Relaxed surfaces of VPd2 (C2/c)

Miller indices refer to the conventional cell with roughly a = 8.2 Å, b = 4.7 Å, c = 5.2 Å, beta = 121.5°. A slab's termination, or an adsorbate's site, needn't be the most stable one. Unless it was free, the lattice is the bulk crystal's, which may come from another functional.

A (001) slab (12 Pd and 6 V atoms), relaxed in r2SCAN:
18
Lattice="4.7295 0 0 -2.3648 4.1167 0 0 0 25.7773" pbc="T T F"
Pd 1.957 0.884 7.323
Pd 1.926 3.647 7.294
V -0.433 2.255 7.354
Pd 0.427 1.011 9.548
V 0.427 3.747 9.473
Pd 2.781 2.391 9.555
V 1.948 1.182 11.779
Pd -0.419 2.555 11.753
Pd 1.942 3.926 11.787
Pd 0.419 1.33 14.025
V 2.782 2.703 13.998
Pd 0.423 4.076 13.99
Pd 1.949 1.494 16.222
Pd -0.426 2.874 16.23
V 4.303 0.138 16.304
V 0.433 1.63 18.423
Pd 2.803 0.238 18.483
Pd 2.772 3.001 18.455

A (31-2) slab (20 Pd and 10 V atoms), relaxed in r2SCAN:
30
Lattice="5.1777 0 0 -2.3758 7.8506 0 0 0 23.521" pbc="T T F"
Pd 3.095 0.748 7.268
Pd 1.676 6.032 7.307
V 2.461 3.466 7.438
Pd -0.902 5.445 7.633
V 0.526 0.153 7.71
Pd -0.169 2.736 7.666
Pd 1.823 1.846 9.433
Pd 0.997 4.458 9.431
V 0.262 7.066 9.379
Pd 4.394 1.165 9.807
V 3.652 3.794 9.782
Pd 2.878 6.399 9.812
Pd 1.236 0.222 11.565
V 0.453 2.852 11.571
Pd -0.322 5.471 11.592
Pd 2.254 4.779 11.93
Pd 3.071 2.177 11.956
V 1.478 7.399 11.95
Pd -0.088 1.235 13.714
Pd -0.947 3.852 13.709
V -1.721 6.456 13.739
Pd 2.484 0.554 14.088
V 1.669 3.184 14.142
Pd 0.934 5.793 14.09
V 3.781 2.247 15.811
Pd 2.833 4.806 15.888
Pd 2.1 7.515 15.855
V -0.53 6.785 16.083
Pd 0.255 4.219 16.214
Pd 1.212 1.652 16.253

A (31-1) slab (20 Pd and 10 V atoms), relaxed in r2SCAN:
30
Lattice="5.1777 0 0 -1.0734 7.1014 0 0 0 24.8234" pbc="T T F"
Pd 3.763 4.114 7.337
Pd 2.353 1.783 7.367
V -0.16 6.556 7.426
Pd 4.914 1.71 8
Pd 2.448 6.372 8.004
V 1.155 4.013 8.095
V 3.151 2.886 9.63
Pd 1.785 0.527 9.685
Pd -0.663 5.253 9.696
V 4.375 0.452 10.386
Pd 0.577 2.803 10.432
Pd 1.92 5.198 10.431
Pd 2.594 1.62 12.034
Pd 3.932 3.988 12.04
V 0.137 6.35 12.036
Pd -0.003 1.559 12.79
V 1.381 3.93 12.788
Pd 2.764 6.292 12.783
Pd 2.014 0.376 14.392
V 3.394 2.727 14.438
Pd -0.402 5.082 14.392
Pd 0.807 2.652 15.138
Pd 2.181 5.028 15.127
V 4.618 0.293 15.194
V 0.363 6.268 16.729
Pd 2.855 1.469 16.823
Pd 4.247 3.908 16.82
V 1.678 3.725 17.397
Pd 0.238 1.396 17.457
Pd 2.933 6.166 17.486
